Relaxed structures: amorphous SiO2/HfO2 with an oxide layer of 50% Sc and 50% Ti

Each slab has the added oxide between SiO2 below and HfO2 above. Learned potentials melted, quenched and relaxed it. DFT then relaxed only its middle, for up to 12 steps.

A slab (Hf24O110Sc4Si24Ti4), relaxed in r2SCAN:
166
Lattice="10.5 0 0 0 10.5 0 0 0 28" pbc="T T F"
O 5.545 3.432 5.035
O 0.218 3.483 5.031
O 7.656 1.917 5.104
O 2.867 2.865 5.069
O 0.972 0.906 5.167
O 0.403 8.743 5.224
O 8.999 10.304 5.224
O 10.279 6.094 5.341
O 8.203 4.44 5.44
Si 1.363 2.436 5.558
Si 7.058 3.302 5.652
Si 0.024 10.211 5.745
Si 9.795 4.607 5.791
O 2.228 7.192 5.754
Si 4.264 2.882 5.915
Si 7.805 0.562 5.969
Si 0.621 7.326 5.964
O 6.435 10.212 5.965
O 4.045 9.175 6.214
O 4.459 1.349 6.444
Si 5.028 10.358 6.747
Si 3.308 7.849 6.763
O 4.31 6.599 7.052
O 1.403 2.57 7.179
O 6.815 3.069 7.223
O 4.238 3.925 7.172
O 10.083 4.404 7.403
O 0.079 10.281 7.383
O 8.265 0.832 7.514
O 0.199 7.421 7.549
O 2.075 5.135 7.584
Si 3.682 5.298 7.806
Si 1.043 3.939 7.979
O 2.537 8.238 8.151
O 5.268 10.115 8.326
Si 9.358 0.05 8.435
O 6.402 4.962 8.713
Si 6.729 3.321 8.786
Si 1.16 7.794 8.86
O 6.891 7.682 9.052
O 5.696 2.131 9.237
O 8.604 9.355 9.161
O 3.736 4.895 9.396
Si 5.377 0.604 9.599
O 0.738 3.828 9.563
O 10.144 0.785 9.69
Si 6.557 6.24 9.666
O 7.939 3.143 9.806
O 0.518 8.885 9.864
O 1.654 6.701 9.969
Si 7.349 8.908 10.048
O 3.948 0.697 10.337
O 5.184 6.561 10.444
O 6.467 10.224 10.444
Si 4.477 5.132 10.818
Si 0.133 10.166 10.781
O 7.571 5.79 10.905
Si 0.67 3.823 11.189
O 5.516 4.044 11.347
Ti 2.785 1.358 11.524
O 2.062 2.997 11.495
Si 1.95 6.444 11.543
O 7.696 8.224 11.478
Sc 7.561 3.665 11.618
O 1.526 10.495 11.617
O 9.848 3.201 11.904
O 0.83 5.312 11.888
O 3.36 5.609 11.927
O 9.535 10.057 11.942
Si 7.402 6.827 12.24
O 2.204 7.726 12.49
O 6.024 6.699 12.995
O 3.437 0.868 13.097
O 8.6 6.084 13.063
O 7.439 2.477 13.259
Hf 2.369 9.584 13.584
Ti 9.343 9.625 13.747
Sc 4.189 6.891 13.751
O 4.26 8.874 13.849
Sc 9.87 2.426 13.862
O 1.22 1.991 13.996
O 0.539 9.181 14.142
O 7.84 8.654 14.168
O 4.93 2.611 14.397
Si 9.06 5.73 14.549
Si 6.472 2.12 14.557
O 10.057 4.428 14.557
O 9.157 0.646 14.694
Hf 3.057 2.017 14.872
O 6.454 0.524 15.049
Hf 6.022 8.986 15.148
O 2.599 6.765 15.211
O 10.027 6.878 15.227
O 2.705 0.125 15.484
O 5.18 7.155 15.517
O 2.255 3.836 15.66
Hf 1.126 5.54 15.68
O 7.927 5.604 15.687
O 7.244 2.908 15.76
Sc 8.286 0.257 16.669
O 7.297 8.72 16.728
O 4.545 9.24 16.762
O 3.866 2.042 16.997
O 9.429 2.192 17.04
Hf 3.75 7.294 17.007
Hf 8.669 7.31 16.979
O 9.755 9.128 16.987
Hf 8.229 3.922 17.128
O 10.042 5.152 17.105
O 4.509 5.261 17.065
Ti 3.206 10.344 17.392
Hf 3.121 3.902 17.536
O 1.924 5.805 17.586
O 2.269 8.682 17.734
O 6.934 0.845 17.93
O 1.454 0.547 18.066
O 7.517 6.077 18.109
O 6.718 3.586 18.381
Hf 0.433 9.193 18.534
Hf 5.479 1.852 18.563
Hf 0.128 1.953 18.603
O 1.467 3.581 18.662
Ti 0.375 5.238 18.73
Hf 5.74 5.428 18.674
O 10.034 7.183 18.798
O 4.431 7.017 18.931
O 4.127 0.349 18.986
O 9.622 0.228 19.1
O 4.337 3.711 19.136
O 9.515 3.829 19.092
O 0.274 1.955 20.712
O 5.523 1.954 20.71
O 0.275 5.456 20.713
O 5.525 5.456 20.712
O 0.275 8.954 20.712
O 5.525 8.954 20.713
O 2.996 1.953 20.906
O 8.246 1.952 20.906
O 2.996 5.451 20.907
O 8.247 5.452 20.908
O 2.997 8.95 20.908
O 8.246 8.952 20.907
Hf 4.109 0.202 21.195
Hf 9.36 0.202 21.194
Hf 4.11 3.701 21.195
Hf 9.361 3.701 21.196
Hf 4.111 7.202 21.197
Hf 9.361 7.203 21.196
Hf 1.524 1.95 22.296
Hf 6.773 1.95 22.296
Hf 1.524 5.45 22.298
Hf 6.775 5.45 22.297
Hf 1.525 8.949 22.297
Hf 6.774 8.95 22.296
O 0.228 0.204 22.669
O 2.67 0.2 22.718
O 5.478 0.205 22.668
O 7.92 0.2 22.718
O 0.228 3.704 22.67
O 2.67 3.7 22.721
O 5.479 3.704 22.668
O 7.92 3.7 22.72
O 0.228 7.206 22.672
O 2.669 7.198 22.72
O 5.478 7.205 22.671
O 7.919 7.2 22.719

A slab (Hf24O110Sc4Si24Ti4), relaxed in r2SCAN:
166
Lattice="10.5 0 0 0 10.5 0 0 0 29" pbc="T T F"
O 1.528 5.65 5.326
O 10.086 7.745 5.426
O 2.357 2.89 5.527
O 7.409 8.107 5.514
O 4.692 8.739 5.467
O 2.846 0.21 5.575
O 0.362 1.265 5.601
O 2.122 8.178 5.946
O 3.949 4.829 5.951
Si 0.961 7.053 6.008
O 8.904 10.155 5.995
Si 1.901 1.433 6.089
Si 2.369 4.428 6.081
Si 8.849 8.543 6.147
O 8.444 2.309 6.227
O 6.804 4.389 6.24
Si 3.306 9.261 6.173
Si 5.981 8.136 6.277
Si 9.491 1.085 6.447
Si 5.364 5.053 6.721
O 5.612 6.641 6.761
Si 8.04 3.655 7.05
O 9.398 4.539 7.302
O 1.598 4.3 7.537
O 0.579 6.617 7.525
O 6.166 9.104 7.585
O 1.927 1.31 7.722
O 8.875 8.168 7.721
O 3.611 9.394 7.773
O 9.86 1.13 8.034
Si 0.256 5.11 8.04
O 5.057 4.369 8.152
O 7.438 3.297 8.527
Si 4.966 9.235 8.664
Si 0.757 1.27 8.839
Si 6.18 3.911 9.281
Si 9.009 8.104 9.337
O 10.058 5.1 9.552
O 8.098 6.841 9.641
O 4.857 7.888 9.606
O 0.86 2.601 9.735
O 5.157 10.472 9.708
O 0.739 0.015 9.863
O 5.379 2.834 10.137
O 10.435 7.854 10.089
O 8.375 9.338 10.191
O 7.035 4.82 10.302
Si 8.576 5.46 10.325
O 2.434 7.874 10.513
Si 3.973 7.826 10.97
O 2.999 3.354 11.113
Si 1.467 2.841 11.229
Si 5.23 0.014 11.349
Si 1.026 7.875 11.281
Si 0.552 0.174 11.464
Si 4.511 2.927 11.472
Si 8.23 9.783 11.741
O 4.028 6.439 11.844
O 4.353 9.193 11.798
O 6.783 10.476 11.816
O 1.531 1.344 11.925
O 8.872 5.536 11.873
O 9.48 0.393 11.995
O 4.596 1.379 12.012
O 0.524 3.695 12.144
O 0.915 9.274 12.154
O 5.122 4.085 12.455
O 0.912 6.795 12.464
Si 5 5.649 12.93
O 8.568 8.777 13.019
O 6.225 6.662 13.089
Sc 9.522 6.385 13.414
Sc 2.097 5.709 13.858
O 2.509 3.559 14.03
O 5.734 9.3 13.994
Sc 0.512 3.228 14.089
O 0.21 5.125 14.307
O 4.189 5.604 14.348
Ti 9.646 10.27 14.253
O 0.202 1.23 14.407
O 3.108 0.644 14.539
Ti 6.59 7.835 14.487
O 2.648 8.002 14.748
O 8.121 0.457 14.793
Ti 3.716 2.346 14.849
O 7.965 6.229 14.791
O 5.49 2.324 15.105
Hf 4.044 9.478 15.127
O 0.096 9.506 15.594
O 5.228 7.631 15.782
O 2.16 5.808 15.923
O 10.084 7.04 15.897
Hf 6.945 1.323 16.11
Sc 1.329 0.924 16.166
Si 8.533 6.776 16.205
O 7.701 8.198 16.229
Ti 3.923 6.266 16.27
Hf 1.343 7.901 16.334
O 0.5 3.141 16.42
O 5.386 10.301 16.447
O 2.944 2.393 16.468
O 8.014 2.862 16.63
O 2.516 9.773 16.798
Hf 9.45 3.89 17.541
O 8.271 5.779 17.483
O 3.177 7.463 17.505
O 7.681 0.078 17.635
Hf 2.157 3.992 17.614
O 4.035 5.002 17.616
O 0.255 0.608 17.793
Hf 6.276 9.003 17.781
O 0.584 5.26 17.989
O 0.455 8.193 18.282
Hf 9.385 9.678 18.314
O 5.756 7.13 18.421
Hf 3 9.37 18.806
O 1.995 2.705 18.994
O 7.968 8.299 18.974
O 9.623 2.901 19.146
O 4.909 9.623 19.08
Hf 4.127 6.303 19.453
Hf 7.51 6.409 19.481
Hf 0.542 1.557 19.62
Hf 0.785 6.539 19.551
O 2.391 5.245 19.842
O 2.61 7.748 19.879
O 2.091 0.096 19.968
O 5.855 5.32 20.049
O 9.379 5.745 19.962
O 9.562 10.475 20.013
O 0.598 1.284 21.653
O 4.098 1.282 21.655
O 7.601 1.285 21.654
O 0.601 6.532 21.653
O 4.099 6.532 21.65
O 7.599 6.534 21.652
O 0.603 4.006 21.849
O 4.101 4.006 21.85
O 7.601 4.007 21.848
O 7.601 9.258 21.849
O 0.605 9.257 21.851
O 4.102 9.256 21.851
Hf 2.352 5.12 22.137
Hf 5.851 5.121 22.136
Hf 9.352 5.121 22.135
Hf 2.354 10.371 22.14
Hf 5.852 10.371 22.139
Hf 9.353 10.371 22.137
Hf 0.602 2.534 23.238
Hf 4.102 2.535 23.239
Hf 7.602 2.535 23.238
Hf 0.603 7.784 23.237
Hf 4.101 7.783 23.237
Hf 7.6 7.785 23.237
O 2.349 1.243 23.61
O 5.851 1.242 23.61
O 9.352 1.239 23.61
O 2.354 6.492 23.607
O 5.85 6.491 23.607
O 9.35 6.489 23.607
O 2.352 3.684 23.667
O 5.852 3.683 23.664
O 9.352 3.68 23.66
O 2.352 8.933 23.669
O 5.851 8.932 23.665
O 9.352 8.929 23.66

A slab (Hf24O110Sc4Si24Ti4), relaxed in r2SCAN:
166
Lattice="10.5 0 0 0 10.5 0 0 0 29" pbc="T T F"
O 2.196 9.582 5.312
O 3.457 1.497 5.452
O 4.907 9.695 5.471
O 2.229 6.995 5.597
O 3.56 4.339 5.695
O 10.252 8.343 5.828
Si 3.481 10.419 5.883
Si 1.383 8.343 6.031
O 7.583 8.795 6.082
Si 3.714 2.834 6.381
Si 2.72 5.62 6.361
Si 6.082 9.27 6.547
O 10.402 2.577 6.592
O 9.355 0.16 6.668
O 1.267 4.969 6.682
Si 9.071 9.065 6.739
O 5.261 2.635 6.902
O 6.335 0.138 7.363
Si 9.438 1.567 7.448
Si 0.986 3.529 7.356
O 5.471 8.047 7.411
O 2.467 2.821 7.478
O 3.37 10.364 7.523
O 7.912 2.169 7.601
O 3.667 6.087 7.608
O 1.453 8.596 7.637
Si 6.341 1.71 7.718
O 9.073 8.654 8.327
Si 4.519 7.212 8.42
Si 2.511 9.425 8.541
O 0.241 3.894 8.729
O 10.253 1.353 8.842
O 9.43 6.233 9.068
O 3.45 8.221 9.131
O 6.136 2.2 9.264
O 5.325 6.416 9.53
Si 8.893 7.659 9.549
Si 9.753 4.72 9.727
O 1.661 10.204 9.651
O 8.301 3.95 9.789
O 7.345 7.978 9.971
Si 0.436 0.666 10.146
Si 6.937 3.192 10.275
O 9.815 7.981 10.849
O 9.65 0.024 10.892
O 3.01 3.079 10.852
O 5.932 4.308 10.876
Si 5.209 5.738 10.992
O 10.474 4.733 11.209
O 1.162 1.431 11.387
Si 6.646 8.223 11.419
O 7.325 2.253 11.529
O 3.715 5.742 11.531
O 5.189 8.959 11.517
Si 2.72 1.809 11.773
Si 9.41 9.227 11.794
O 6.318 6.665 11.897
O 3.658 0.476 12.009
Sc 2.242 4.572 12.01
O 7.832 9.058 12.196
Si 4.034 9.48 12.594
O 2.537 8.791 12.825
Si 6.948 2.507 13.072
O 10.335 9.245 13.136
O 2.74 2.623 13.234
O 5.383 2.827 13.313
Sc 9.784 4.749 13.255
O 8.953 6.508 13.509
O 7.827 3.798 13.596
O 7.362 1.101 13.781
O 1.153 5.014 13.772
Sc 6.881 5.858 13.917
Si 1.32 8.932 13.919
O 4.983 5.875 14.048
O 4.768 9.14 14.016
Si 4.069 2.569 14.251
O 7.179 7.956 14.45
O 0.716 7.636 14.695
Ti 9.136 7.995 14.715
O 4.141 1.08 14.83
O 1.649 10.057 15.022
Si 5.88 8.674 15.113
O 3.861 3.669 15.375
O 9.647 4.518 15.424
Ti 7.586 0.769 15.519
O 9.03 9.764 15.548
O 6.766 5.023 15.76
Hf 0.844 5.79 15.826
O 9.052 1.893 15.884
Hf 4.537 5.533 15.893
O 2.716 6.192 15.919
Ti 8.095 3.74 16.031
O 6.244 9.977 16.01
O 6.618 2.288 16.14
O 9.338 7.073 16.225
O 5.409 7.548 16.173
Hf 3.215 0.294 16.351
Sc 10.439 0.544 16.468
O 1.692 1.58 16.631
O 1.115 4.377 17.543
O 3.733 9.242 17.546
O 4.141 1.668 17.619
O 0.859 9.371 17.713
O 7.756 3.887 17.841
O 4.332 4.279 17.838
O 0.907 6.895 17.801
Hf 5.874 2.72 18.021
Hf 2.51 2.92 18.009
Hf 9.642 8.086 18.016
O 7.717 8.756 17.981
O 4.055 6.948 18.218
Hf 5.679 8.192 18.189
O 9.541 0.544 18.364
Ti 2.43 7.975 18.435
O 6.767 1.276 18.89
O 6.264 6.429 19.101
O 9.319 6.43 19.098
O 1.747 1.612 19.252
Hf 0.719 5.318 19.363
Hf 7.798 10.252 19.441
Hf 0.751 0.009 19.492
Hf 7.824 5.073 19.491
Hf 4.229 5.422 19.521
O 2.56 4.029 19.818
O 2.361 6.52 19.774
O 5.981 3.924 19.864
O 2.253 9.112 19.858
O 9.582 9.087 19.926
O 6.065 9.197 19.875
O 9.59 4.07 19.961
O 0.761 5.123 21.576
O 4.26 5.122 21.577
O 7.763 5.124 21.576
O 0.761 10.372 21.558
O 4.258 10.371 21.558
O 7.76 10.371 21.56
O 0.763 2.6 21.767
O 4.265 2.598 21.766
O 7.764 2.6 21.768
O 0.761 7.845 21.759
O 4.263 7.846 21.761
O 7.762 7.845 21.76
Hf 2.512 8.963 22.043
Hf 6.013 8.962 22.042
Hf 9.513 8.961 22.043
Hf 2.514 3.714 22.062
Hf 6.013 3.714 22.063
Hf 9.513 3.716 22.062
Hf 0.763 1.125 23.146
Hf 4.263 1.124 23.145
Hf 7.764 1.125 23.147
Hf 0.762 6.381 23.155
Hf 4.262 6.383 23.156
Hf 7.762 6.382 23.157
O 2.51 5.09 23.531
O 6.012 5.09 23.531
O 9.511 5.09 23.532
O 2.513 10.337 23.511
O 6.011 10.337 23.509
O 9.515 10.335 23.511
O 2.514 2.276 23.582
O 6.015 2.275 23.585
O 9.513 2.274 23.584
O 2.511 7.532 23.576
O 6.012 7.532 23.578
O 9.512 7.531 23.578

A slab (Hf24O110Sc4Si24Ti4), relaxed in r2SCAN:
166
Lattice="10.5 0 0 0 10.5 0 0 0 29" pbc="T T F"
O 2.8 1.732 5.288
O 3.78 4.45 5.381
O 2.109 9.531 5.521
O 5.702 6.305 5.636
O 2.849 6.98 5.713
Si 4.111 5.93 6.032
Si 3.501 2.99 6.07
O 8.087 7.658 6.106
Si 2.239 0.499 6.219
O 0.204 7.961 6.419
Si 1.842 8.138 6.362
O 8.111 5.045 6.509
Si 7.133 6.383 6.508
O 0.777 1.049 6.645
O 4.866 2.257 6.56
O 9.102 10.183 6.624
O 8.94 2.442 6.933
Si 9.228 8.556 6.876
Si 9.775 1.052 7.233
O 2.535 3.349 7.335
O 3.264 0.193 7.5
Si 8.142 3.76 7.534
O 4.159 5.885 7.656
O 6.579 3.515 7.812
O 2.259 8.384 7.931
Si 5.511 2.351 8.035
O 6.653 6.576 8.051
O 4.837 8.443 8.065
Si 3.508 9.333 8.394
Si 5.133 6.892 8.499
O 8.918 8.432 8.466
O 6.283 1.079 8.68
O 9.939 0.973 8.853
Si 2.794 3.078 8.904
O 8.663 4.085 9.045
O 4.367 2.756 9.103
O 1.854 1.836 9.424
O 10.308 6.352 9.577
O 2.389 4.357 9.749
Si 9.843 7.871 9.679
O 0.623 8.89 9.747
Si 0.358 1.662 9.976
O 3.206 9.516 9.983
O 5.109 6.773 10.111
Si 6.746 0.877 10.249
O 7.545 9.979 10.367
Si 8.682 3.415 10.53
O 7.77 2.103 10.572
O 10.318 3.114 10.569
Si 1.931 8.62 10.609
Sc 1.072 5.343 10.672
O 2.213 7.081 10.922
O 9.156 8.085 11.129
O 0.154 0.692 11.244
O 5.529 0.799 11.271
Si 7.942 9.019 11.6
Si 5.366 7.239 11.651
O 8.389 4.221 11.927
O 6.783 7.929 11.93
O 4.26 8.326 12.134
O 1.786 9.324 12.081
Sc 4.095 10.346 12.125
O 2.576 1.252 12.227
Si 1.234 0.339 12.355
O 1.407 5.392 12.69
O 4.942 6.034 12.659
O 8.319 9.939 12.877
Sc 2.897 6.927 12.958
Si 7.925 4.025 13.511
O 6.899 2.763 13.649
O 0.807 0.591 13.855
O 4.299 2.489 13.95
O 7.176 5.37 14.066
O 3.718 10.415 14.103
O 1.413 3.151 14.165
Si 1.687 4.729 14.151
Ti 2.851 1.403 14.267
O 3.241 5.22 14.394
O 9.197 3.663 14.511
Ti 5.165 5.251 14.488
O 1.98 7.709 14.459
Si 8.671 9.743 14.463
O 9.996 8.841 14.605
Si 5.711 2.457 14.753
O 7.413 8.833 15.005
O 8.935 0.651 15.232
Hf 10.484 1.956 15.168
O 0.749 5.478 15.254
Ti 0.479 7.517 15.369
O 5.566 3.869 15.581
Ti 7.339 7.169 15.629
O 5.882 1.209 15.717
O 5.464 6.526 15.695
O 9.08 6.631 15.678
O 1.935 1.452 15.976
Hf 9.448 4.755 16.388
O 10.014 2.769 16.924
O 0.899 7.805 17.124
O 7.737 4.74 17.396
O 7.066 7.418 17.389
O 3.862 10.084 17.575
Hf 5.702 0.692 17.666
O 3.669 4.96 17.68
O 3.814 7.418 17.717
O 7.429 10.056 17.675
O 0.358 0.068 17.82
O 0.371 5.131 17.763
Hf 2.302 0.88 17.908
Hf 5.417 6.242 17.915
Sc 8.927 0.969 18.079
Hf 2.077 6.341 18.063
O 4.201 2.036 18.206
O 7.012 2.074 18.273
O 1.875 2.555 18.969
O 9.224 7.785 19.047
Hf 0.293 8.951 19.124
Hf 3.677 3.661 19.173
Hf 7.562 3.757 19.184
Hf 7.48 8.701 19.164
Hf 3.894 8.846 19.217
Hf 0.236 3.747 19.256
O 9.223 2.465 19.401
O 5.623 4.711 19.45
O 5.644 7.557 19.435
O 1.996 7.718 19.476
O 2.232 10.24 19.647
O 5.565 10.175 19.604
O 2.076 4.998 19.7
O 9.064 10.212 19.7
O 9.112 4.961 19.758
O 0.36 3.796 21.32
O 3.861 3.795 21.317
O 7.361 3.794 21.319
O 0.359 9.046 21.317
O 3.861 9.044 21.317
O 7.36 9.045 21.318
O 0.361 1.072 21.514
O 3.861 1.071 21.513
O 7.361 1.072 21.515
O 0.362 6.324 21.511
O 3.861 6.322 21.515
O 7.362 6.321 21.515
Hf 2.11 5.21 21.802
Hf 5.611 5.209 21.802
Hf 9.111 5.209 21.802
Hf 2.11 10.459 21.799
Hf 5.611 10.459 21.802
Hf 9.11 10.46 21.802
Hf 0.361 2.545 22.903
Hf 3.861 2.545 22.901
Hf 7.361 2.546 22.903
Hf 0.361 7.794 22.9
Hf 3.861 7.795 22.902
Hf 7.362 7.794 22.902
O 2.11 1.399 23.325
O 5.611 1.399 23.326
O 9.111 1.401 23.327
O 2.114 3.84 23.274
O 5.607 3.84 23.275
O 9.108 3.841 23.277
O 2.11 6.649 23.327
O 5.612 6.649 23.327
O 9.114 6.649 23.327
O 2.109 9.09 23.273
O 5.61 9.089 23.275
O 9.11 9.089 23.275

A slab (Hf24O110Sc4Si24Ti4), relaxed in r2SCAN:
166
Lattice="10.5 0 0 0 10.5 0 0 0 29" pbc="T T F"
O 2.996 5.014 5.135
O 5.366 3.873 5.536
O 5.246 6.572 5.476
Si 4.455 5.193 5.838
O 0.257 4.085 6.1
O 7.318 8.254 6.071
Si 1.819 4.564 6.203
O 7.016 1.911 6.275
O 10.146 8.079 6.425
Si 5.887 7.631 6.561
O 3.101 0.407 6.656
O 2.465 3.141 6.724
Si 5.922 2.995 6.796
O 4.772 8.794 6.814
O 1.563 6.036 6.866
Si 8.675 8.676 6.908
O 8.685 10.321 6.957
O 2.119 8.527 7.242
Si 8.118 1.306 7.309
Si 0.922 7.451 7.305
Si 3.167 1.871 7.404
O 9.255 2.443 7.42
Si 3.418 9.474 7.389
O 4.248 5.209 7.496
O 4.739 2.2 7.552
Si 10.026 3.853 7.553
O 6.521 4.073 7.887
O 6.17 6.789 7.934
O 9.201 5.213 7.954
O 8.483 7.932 8.334
Si 5.619 5.339 8.406
O 7.323 1.287 8.723
O 0.644 3.569 8.707
O 0.328 7.123 8.799
O 2.486 1.594 8.86
Si 9.276 6.598 8.852
O 3.622 9.763 8.992
Si 1.653 2.773 9.616
O 5.444 5.155 9.989
Si 6.835 1.225 10.28
O 8.795 6.102 10.288
O 2.629 3.779 10.428
O 5.538 0.24 10.51
Si 4.08 9.976 10.529
O 0.772 1.976 10.68
O 6.291 2.688 10.746
O 8.179 0.749 11.105
Si 5.835 4.163 11.239
O 2.816 0.238 11.315
O 4.106 8.664 11.477
Si 1.6 1.182 11.828
Si 8.342 5.906 11.825
Si 2.861 3.817 12.048
O 7.149 4.806 11.953
O 4.478 4.085 12.187
O 7.703 7.323 12.228
O 0.35 0.29 12.334
Si 9.203 0.489 12.36
O 2.38 2.365 12.67
O 1.838 4.91 12.716
O 9.686 5.527 12.677
O 8.749 9.601 13.029
O 1.038 8.431 13.242
Hf 3.055 8.676 13.191
O 9.095 1.778 13.285
Si 7.765 8.376 13.444
Si 0.457 5.077 13.599
O 6.311 8.812 13.931
O 0.096 3.683 14.329
O 3.278 10.231 14.308
O 3.526 7.183 14.384
Si 9.309 2.714 14.563
O 8.651 7.6 14.611
O 7.939 3.483 14.744
Ti 0.129 8.152 14.732
O 0.768 6.228 14.763
O 7.454 0.551 15.392
Sc 5.764 10.024 15.41
O 3.023 4.728 15.484
Ti 2.598 6.457 15.724
O 9.675 1.756 15.911
O 1.562 8.457 15.867
O 9.773 9.552 15.862
O 1.972 1.768 15.967
Si 8.811 0.322 16.15
O 4.686 1.929 16.207
Ti 3.251 2.965 16.151
Hf 2.49 10.318 16.247
Sc 7.513 7.119 16.327
Sc 7.394 4.074 16.465
O 8.832 5.477 16.549
O 6.105 5.63 16.499
O 4.132 9.201 16.463
O 6.605 8.826 16.76
O 3.201 6.553 17.565
O 8.771 0.334 17.817
O 0.886 0.121 17.882
O 8.654 3.398 18.011
O 3.489 3.55 17.952
O 6.005 3.486 18.047
O 0.711 3.752 17.997
O 0.624 7.057 17.977
O 3.469 0.405 18.089
O 6.015 0.444 18.102
O 8.53 7.397 18.112
Hf 4.931 5.366 18.204
Hf 9.971 5.431 18.22
Hf 10.252 1.972 18.262
Sc 10.149 8.868 18.323
Hf 5.028 9.144 18.267
Ti 4.946 1.925 18.509
O 5.574 7.23 18.553
Hf 2.197 7.058 19.436
Hf 2.196 0.09 19.602
Hf 7.569 0.231 19.571
Hf 7.47 3.606 19.635
Hf 2.208 3.723 19.575
O 1.186 1.919 19.722
O 6.405 5.328 19.702
Hf 7.314 7.237 19.668
O 1.167 8.835 19.706
O 1.12 5.419 19.845
O 6.375 1.924 19.945
O 3.669 5.397 19.935
O 8.903 5.386 19.947
O 3.663 8.909 19.863
O 6.451 9.095 19.863
O 9.028 1.868 19.974
O 3.771 2.019 20.009
O 8.991 9.114 19.995
O 2.58 0.202 21.666
O 7.831 0.202 21.655
O 2.581 3.681 21.664
O 7.832 3.679 21.656
O 2.594 7.191 21.661
O 7.845 7.191 21.651
O 5.12 7.19 21.849
O 5.109 0.193 21.861
O 10.361 0.193 21.861
O 5.11 3.686 21.86
O 10.361 3.686 21.862
O 10.372 7.189 21.852
Hf 9.245 1.938 22.145
Hf 4.005 5.439 22.143
Hf 9.257 5.437 22.138
Hf 4.005 8.94 22.145
Hf 9.257 8.939 22.137
Hf 3.993 1.94 22.152
Hf 6.588 0.191 23.244
Hf 6.588 3.686 23.244
Hf 1.343 7.188 23.245
Hf 6.594 7.189 23.237
Hf 1.335 0.19 23.252
Hf 1.336 3.686 23.251
O 2.631 1.941 23.633
O 7.881 1.94 23.624
O 2.639 5.438 23.615
O 7.889 5.438 23.607
O 2.639 8.941 23.617
O 7.89 8.942 23.606
O 0.187 1.938 23.675
O 5.44 1.94 23.673
O 0.198 5.442 23.669
O 5.449 5.444 23.665
O 0.197 8.936 23.668
O 5.45 8.937 23.667
